Relaxed structures from a DFT study of the reaction SiH3* → SiH2* + H* (decomposition of an adsorbed fragment; the group's H moves to a surface Si atom that is three or more bonds from its site, and its Si atom bonds to a surface Ge atom that is two bonds from its site) at the two atoms of one dimer (Si-SiH3 and Si-H) on otherwise clean Si0.5Ge0.5(001)-2×1, strained to the lattice of Si (−2.0%)

They can include metastable forms and reference structures, such as a clean host or a free molecule. Learned potentials proposed many of the starting structures, and made any amorphous part.

A slab (Ge55H36Si58), relaxed in r2SCAN+rVV10 with the first 64 atoms held:
149
Lattice="15.3748 0 0 0 15.3748 0 0 0 25" pbc="T T F"
H 1.922 0.803 6.033
H 5.766 0.766 6
H 9.609 0.803 6.033
H 13.453 0.766 6
H 1.922 3.04 6.033
H 9.609 3.04 6.033
H 5.766 3.078 6
H 13.453 3.078 6
H 1.922 4.647 6.033
H 5.766 4.647 6.033
H 9.609 4.61 6
H 13.453 4.61 6
H 1.922 6.884 6.033
H 5.766 6.884 6.033
H 9.609 6.922 6
H 13.453 6.922 6
H 1.922 8.453 6
H 5.766 8.453 6
H 9.609 8.453 6
H 13.453 8.491 6.033
H 13.453 10.728 6.033
H 1.922 10.765 6
H 5.766 10.765 6
H 9.609 10.765 6
H 1.922 12.335 6.033
H 5.766 12.335 6.033
H 9.609 12.297 6
H 13.453 12.335 6.033
H 1.922 14.571 6.033
H 5.766 14.571 6.033
H 9.609 14.609 6
H 13.453 14.571 6.033
Si 1.922 1.922 7.018
Ge 5.766 1.922 7.018
Si 9.609 1.922 7.018
Ge 13.453 1.922 7.018
Si 1.922 5.766 7.018
Si 5.766 5.766 7.018
Ge 9.609 5.766 7.018
Ge 13.453 5.766 7.018
Ge 1.922 9.609 7.018
Ge 5.766 9.609 7.018
Ge 9.609 9.609 7.018
Si 13.453 9.609 7.018
Si 1.922 13.453 7.018
Si 5.766 13.453 7.018
Ge 9.609 13.453 7.018
Si 13.453 13.453 7.018
Si 0 1.922 8.424
Ge 3.844 1.922 8.424
Si 7.687 1.922 8.424
Ge 11.531 1.922 8.424
Ge 0 5.766 8.424
Si 3.844 5.766 8.424
Ge 7.687 5.766 8.424
Ge 11.531 5.766 8.424
Ge 0 9.609 8.424
Si 3.844 9.609 8.424
Si 7.687 9.609 8.424
Si 11.531 9.609 8.424
Ge 0 13.453 8.424
Ge 3.844 13.453 8.424
Si 7.687 13.453 8.424
Si 11.531 13.453 8.424
Si 15.314 0.029 9.816
Ge 7.673 3.818 9.843
Si 3.895 3.871 9.796
Si 11.581 3.853 9.848
Ge 3.824 7.682 9.812
Ge 7.661 7.711 9.837
Ge 11.562 7.704 9.827
Si 15.355 7.683 9.821
Si 0.002 11.535 9.814
Ge 3.879 11.509 9.828
Si 7.699 11.531 9.765
Si 11.578 11.544 9.76
Si 7.666 15.373 9.8
Ge 15.317 3.817 9.85
Ge 11.527 15.338 9.875
Ge 3.838 15.37 9.881
Si 9.645 11.564 11.042
Si 1.845 0.029 11.148
Ge 1.971 3.814 11.143
Si 1.874 7.715 11.145
Si 9.616 7.687 11.13
Si 1.914 11.512 11.121
Ge 9.643 3.828 11.213
Si 9.539 15.332 11.193
Si 13.456 0.011 11.303
Ge 5.754 3.848 11.335
Si 13.426 3.837 11.325
Ge 5.728 7.686 11.322
Ge 13.489 7.698 11.312
Ge 5.832 11.543 11.283
Ge 13.476 11.551 11.263
Ge 5.795 15.355 11.339
Si 9.709 9.642 12.314
Si 1.916 1.896 12.524
Si 9.582 1.865 12.542
Ge 1.906 5.786 12.537
Si 1.932 9.628 12.47
Ge 1.897 13.448 12.496
Si 9.521 13.387 12.502
Ge 9.601 5.825 12.595
Si 13.426 1.922 12.699
Si 13.534 9.636 12.708
Si 13.495 13.481 12.705
Ge 5.713 1.916 12.825
Ge 5.756 5.78 12.841
Ge 13.455 5.751 12.812
Ge 5.756 9.621 12.764
Ge 5.805 13.424 12.853
Si 7.926 9.644 13.744
Ge 11.487 9.588 13.91
Ge 0.034 1.874 14.041
Si 0.125 9.55 13.996
Si 3.706 9.702 14.038
Ge 11.445 13.406 13.952
Ge 7.777 1.78 14.14
Si 3.676 1.995 14.086
Ge 11.457 2.068 14.082
Si 0.083 5.921 14.126
Si 3.736 13.273 14.08
Si 0.041 13.575 14.078
Ge 3.746 5.633 14.219
Ge 11.422 5.741 14.193
Si 7.834 13.429 14.175
Ge 7.746 5.925 14.274
Si 2.807 7.702 14.817
Si 0.956 11.572 14.78
Ge 10.497 0.02 14.917
Si 0.945 3.9 14.851
Ge 2.846 15.306 14.888
Ge 8.748 3.837 15.032
Si 10.845 7.776 15.295
Si 8.465 8.004 15.324
Si 8.378 11.364 15.261
Ge 10.806 11.468 15.268
Si 0.581 7.776 15.522
Si 8.224 15.279 15.63
Ge 0.466 0.006 15.692
Si 11.049 3.854 15.664
Ge 3.228 11.485 15.664
Ge 3.202 3.742 15.756
H 11.414 7.929 16.666
H 6.131 9.648 16.717
H 11.438 11.47 16.667
Si 7.621 9.692 16.803
H 8.002 9.721 18.243

A slab (Ge55H38Si58), relaxed in r2SCAN+rVV10 with the first 64 atoms held:
151
Lattice="15.3748 0 0 0 15.3748 0 0 0 25" pbc="T T F"
H 1.922 0.803 6.033
H 5.766 0.766 6
H 9.609 0.803 6.033
H 13.453 0.766 6
H 1.922 3.04 6.033
H 9.609 3.04 6.033
H 5.766 3.078 6
H 13.453 3.078 6
H 1.922 4.647 6.033
H 5.766 4.647 6.033
H 9.609 4.61 6
H 13.453 4.61 6
H 1.922 6.884 6.033
H 5.766 6.884 6.033
H 9.609 6.921 6
H 13.453 6.921 6
H 1.922 8.453 6
H 5.766 8.453 6
H 9.609 8.453 6
H 13.453 8.491 6.033
H 13.453 10.728 6.033
H 1.922 10.765 6
H 5.766 10.765 6
H 9.609 10.765 6
H 1.922 12.335 6.033
H 5.766 12.335 6.033
H 9.609 12.297 6
H 13.453 12.335 6.033
H 1.922 14.571 6.033
H 5.766 14.571 6.033
H 9.609 14.609 6
H 13.453 14.571 6.033
Si 1.922 1.922 7.018
Ge 5.766 1.922 7.018
Si 9.609 1.922 7.018
Ge 13.453 1.922 7.018
Si 1.922 5.766 7.018
Si 5.766 5.766 7.018
Ge 9.609 5.766 7.018
Ge 13.453 5.766 7.018
Ge 1.922 9.609 7.018
Ge 5.766 9.609 7.018
Ge 9.609 9.609 7.018
Si 13.453 9.609 7.018
Si 1.922 13.453 7.018
Si 5.766 13.453 7.018
Ge 9.609 13.453 7.018
Si 13.453 13.453 7.018
Si 0 1.922 8.424
Ge 3.844 1.922 8.424
Si 7.687 1.922 8.424
Ge 11.531 1.922 8.424
Ge 0 5.766 8.424
Si 3.844 5.766 8.424
Ge 7.687 5.766 8.424
Ge 11.531 5.766 8.424
Ge 0 9.609 8.424
Si 3.844 9.609 8.424
Si 7.687 9.609 8.424
Si 11.531 9.609 8.424
Ge 0 13.453 8.424
Ge 3.844 13.453 8.424
Si 7.687 13.453 8.424
Si 11.531 13.453 8.424
Si 15.316 0.027 9.813
Ge 7.663 3.819 9.838
Ge 15.318 3.816 9.849
Si 3.893 3.871 9.795
Si 11.574 3.853 9.843
Ge 3.831 7.682 9.811
Ge 7.671 7.709 9.843
Ge 11.564 7.705 9.825
Si 15.361 7.684 9.818
Si -0.001 11.535 9.816
Ge 3.879 11.51 9.828
Si 7.699 11.531 9.767
Si 11.576 11.544 9.76
Si 7.668 15.373 9.802
Ge 11.523 15.338 9.875
Ge 3.84 15.37 9.881
Si 9.645 11.566 11.047
Si 1.846 0.027 11.146
Ge 1.97 3.813 11.144
Si 1.879 7.714 11.142
Si 9.629 7.684 11.143
Si 1.914 11.512 11.12
Ge 9.634 3.839 11.199
Si 9.54 15.34 11.201
Si 13.457 0.004 11.295
Ge 5.745 3.845 11.336
Si 13.42 3.834 11.316
Ge 5.733 7.679 11.324
Ge 13.493 7.704 11.304
Ge 5.83 11.541 11.283
Ge 13.472 11.552 11.267
Ge 5.795 15.357 11.34
Si 9.708 9.644 12.32
Si 1.913 1.894 12.522
Si 9.549 1.887 12.526
Ge 1.907 5.787 12.537
Si 1.932 9.626 12.467
Ge 1.897 13.447 12.497
Si 9.52 13.39 12.511
Ge 9.574 5.823 12.594
Si 13.434 1.916 12.682
Si 13.531 9.635 12.711
Si 13.491 13.482 12.711
Ge 5.719 1.913 12.828
Ge 5.761 5.776 12.844
Ge 13.47 5.754 12.791
Ge 5.756 9.617 12.759
Ge 5.802 13.423 12.851
Si 7.923 9.634 13.748
Ge 11.483 9.589 13.918
Ge 0.032 1.874 14.038
Ge 11.442 1.982 14.021
Si 0.125 9.552 13.991
Si 3.706 9.695 14.033
Ge 11.444 13.395 13.971
Ge 7.789 1.84 14.133
Si 3.676 1.988 14.08
Ge 11.432 5.8 14.147
Si 0.083 5.927 14.126
Si 3.735 13.269 14.082
Si 0.039 13.579 14.081
Ge 3.749 5.628 14.218
Si 7.827 13.418 14.181
Ge 7.764 5.87 14.253
Si 0.942 3.902 14.845
Si 2.808 7.695 14.816
Si 0.955 11.574 14.776
Ge 2.847 15.302 14.889
Ge 10.442 15.359 14.926
Si 10.814 7.786 15.299
Si 8.427 7.969 15.314
Si 8.374 11.355 15.266
Ge 10.802 11.459 15.28
Ge 8.4 3.824 15.429
Si 10.829 3.852 15.355
Si 0.581 7.781 15.523
Si 8.174 15.302 15.603
Ge 0.466 0.008 15.693
Ge 3.197 3.736 15.749
Ge 3.225 11.478 15.661
H 11.447 3.762 16.708
H 11.399 7.911 16.666
H 6.115 9.645 16.677
H 11.436 11.463 16.679
Si 7.604 9.673 16.787
H 7.895 3.766 16.878
H 7.961 9.697 18.234

A slab (Ge55H36Si58), relaxed in r2SCAN+rVV10 with the first 64 atoms held:
149
Lattice="15.3748 0 0 0 15.3748 0 0 0 25" pbc="T T F"
H 1.922 0.803 6.033
H 5.766 0.766 6
H 9.609 0.803 6.033
H 13.453 0.766 6
H 1.922 3.04 6.033
H 9.609 3.04 6.033
H 5.766 3.078 6
H 13.453 3.078 6
H 1.922 4.647 6.033
H 5.766 4.647 6.033
H 9.609 4.61 6
H 13.453 4.61 6
H 1.922 6.884 6.033
H 5.766 6.884 6.033
H 9.609 6.921 6
H 13.453 6.921 6
H 1.922 8.453 6
H 5.766 8.453 6
H 9.609 8.453 6
H 13.453 8.491 6.033
H 13.453 10.728 6.033
H 1.922 10.765 6
H 5.766 10.765 6
H 9.609 10.765 6
H 1.922 12.335 6.033
H 5.766 12.335 6.033
H 9.609 12.297 6
H 13.453 12.335 6.033
H 1.922 14.571 6.033
H 5.766 14.571 6.033
H 9.609 14.609 6
H 13.453 14.571 6.033
Si 1.922 1.922 7.018
Ge 5.766 1.922 7.018
Si 9.609 1.922 7.018
Ge 13.453 1.922 7.018
Si 1.922 5.766 7.018
Si 5.766 5.766 7.018
Ge 9.609 5.766 7.018
Ge 13.453 5.766 7.018
Ge 1.922 9.609 7.018
Ge 5.766 9.609 7.018
Ge 9.609 9.609 7.018
Si 13.453 9.609 7.018
Si 1.922 13.453 7.018
Si 5.766 13.453 7.018
Ge 9.609 13.453 7.018
Si 13.453 13.453 7.018
Si 0 1.922 8.424
Ge 3.844 1.922 8.424
Si 7.687 1.922 8.424
Ge 11.531 1.922 8.424
Ge 0 5.766 8.424
Si 3.844 5.766 8.424
Ge 7.687 5.766 8.424
Ge 11.531 5.766 8.424
Ge 0 9.609 8.424
Si 3.844 9.609 8.424
Si 7.687 9.609 8.424
Si 11.531 9.609 8.424
Ge 0 13.453 8.424
Ge 3.844 13.453 8.424
Si 7.687 13.453 8.424
Si 11.531 13.453 8.424
Si 15.316 0.027 9.811
Ge 7.661 3.819 9.839
Ge 15.317 3.816 9.849
Si 3.892 3.871 9.795
Si 11.573 3.853 9.845
Ge 3.829 7.681 9.809
Ge 7.67 7.71 9.844
Ge 11.564 7.705 9.825
Si 15.361 7.684 9.816
Si 0 11.535 9.815
Ge 3.879 11.509 9.828
Si 7.701 11.531 9.769
Si 11.578 11.544 9.76
Si 7.67 15.373 9.803
Ge 11.522 15.338 9.877
Ge 3.839 15.37 9.88
Si 1.846 0.027 11.145
Ge 1.969 3.813 11.144
Si 1.879 7.714 11.141
Si 9.63 7.686 11.144
Si 1.914 11.511 11.12
Si 9.649 11.568 11.05
Ge 9.631 3.837 11.201
Si 9.539 15.339 11.209
Si 13.459 0.005 11.292
Ge 5.744 3.845 11.337
Si 13.42 3.835 11.317
Ge 5.729 7.679 11.319
Ge 13.495 7.703 11.302
Ge 5.83 11.541 11.283
Ge 13.473 11.551 11.266
Ge 5.794 15.356 11.338
Si 9.706 9.648 12.323
Si 1.911 1.894 12.522
Si 9.555 1.891 12.537
Ge 1.905 5.787 12.537
Si 1.931 9.626 12.466
Ge 1.896 13.447 12.496
Si 9.515 13.385 12.521
Ge 9.579 5.818 12.596
Si 13.436 1.915 12.68
Si 13.533 9.634 12.708
Si 13.495 13.483 12.706
Ge 5.714 1.911 12.827
Ge 5.756 5.778 12.842
Ge 13.47 5.755 12.791
Ge 5.752 9.615 12.756
Ge 5.798 13.424 12.851
Si 7.916 9.633 13.745
Ge 11.492 9.586 13.923
Ge 0.032 1.873 14.039
Ge 11.453 1.984 14.028
Si 0.125 9.55 13.991
Si 3.704 9.695 14.033
Ge 11.455 13.392 13.972
Ge 7.777 1.832 14.14
Si 3.674 1.989 14.08
Si 0.083 5.926 14.126
Si 3.733 13.27 14.08
Si 0.04 13.579 14.079
Ge 3.747 5.629 14.218
Ge 11.436 5.799 14.15
Si 7.818 13.414 14.183
Ge 7.755 5.878 14.254
Si 0.941 3.901 14.846
Si 2.805 7.696 14.815
Si 0.952 11.573 14.776
Ge 2.844 15.303 14.888
Ge 10.448 15.358 14.914
Si 10.814 7.784 15.299
Si 8.427 7.972 15.312
Si 8.351 11.353 15.264
Ge 10.798 11.46 15.292
Ge 8.388 3.826 15.441
Si 10.829 3.852 15.358
Si 0.578 7.78 15.524
Si 8.182 15.294 15.599
Ge 0.463 0.007 15.694
Ge 3.196 3.736 15.75
Ge 3.223 11.478 15.659
H 11.453 3.766 16.709
H 11.396 7.904 16.667
H 6.105 9.625 16.691
Si 7.595 9.668 16.788
H 7.966 9.692 18.231
